Relaxed structures from a DFT study of gaseous HfF2(NMe2)2; name: bis(dimethylamido)difluorohafnium

They can include metastable forms and fragments. An ion may have rearranged or come apart. Learned potentials proposed many of the starting structures.

The neutral form of HfF2(NMe2)2 (4 C, 2 F, 12 H, 1 Hf and 2 N atoms, singlet), relaxed in ωB97X-D3(BJ):
21
pbc="F F F"
Hf -0.227 1.3 -0.03
F 0.211 2.361 -1.594
F -0.842 2.401 1.436
C -2.779 -0.527 0.244
N -1.595 -0.108 -0.481
C -1.384 -0.827 -1.726
H -2.727 -1.597 0.521
H -3.697 -0.381 -0.356
H -2.887 0.057 1.172
H -0.476 -0.458 -2.239
H -1.245 -1.911 -1.555
H -2.23 -0.697 -2.428
C 2.537 1.203 0.889
N 1.446 0.313 0.53
C 1.78 -1.09 0.64
H 2.859 1.063 1.939
H 3.419 1.067 0.235
H 2.228 2.263 0.79
H 0.919 -1.71 0.348
H 2.633 -1.36 -0.012
H 2.057 -1.363 1.677

The cation of HfF2(NMe2)2 (4 C, 2 F, 12 H, 1 Hf and 2 N atoms, charge +1, doublet), relaxed in ωB97X-D3(BJ):
21
pbc="F F F"
Hf -0.148 1.368 -0.83
F 0.432 1.351 -2.642
F -0.539 2.953 0.146
C -2.368 -0.065 0.686
N -1.456 -0.076 -0.456
C -1.64 -1.216 -1.354
H -2.217 -0.963 1.309
H -3.417 -0.052 0.347
H -2.2 0.827 1.31
H -0.944 -1.157 -2.207
H -1.458 -2.163 -0.819
H -2.668 -1.236 -1.753
C 1.665 0.648 1.686
N 1.476 0.431 0.271
C 2.387 -0.499 -0.355
H 1.584 -0.313 2.225
H 2.681 1.043 1.868
H 0.926 1.36 2.08
H 2.195 -0.577 -1.434
H 3.429 -0.17 -0.191
H 2.279 -1.494 0.114

The anion of HfF2(NMe2)2 (4 C, 2 F, 12 H, 1 Hf and 2 N atoms, charge -1, doublet), relaxed in ωB97X-D3(BJ):
21
pbc="F F F"
Hf -0.557 0.326 0.949
F -2.296 -0.336 0.237
F 1.119 1.025 1.767
C -1.398 1.898 -1.661
N -0.461 1.793 -0.564
C 0.65 2.699 -0.755
H -1.81 2.928 -1.752
H -0.923 1.663 -2.642
H -2.241 1.207 -1.519
H 0.312 3.758 -0.814
H 1.365 2.618 0.076
H 1.2 2.493 -1.702
C 1.555 -1.984 1.387
N 0.203 -1.641 1.006
C -0.488 -2.8 0.485
H 2.082 -1.104 1.784
H 1.575 -2.776 2.169
H 2.145 -2.379 0.528
H -1.514 -2.54 0.19
H -0.545 -3.617 1.238
H 0.027 -3.23 -0.405
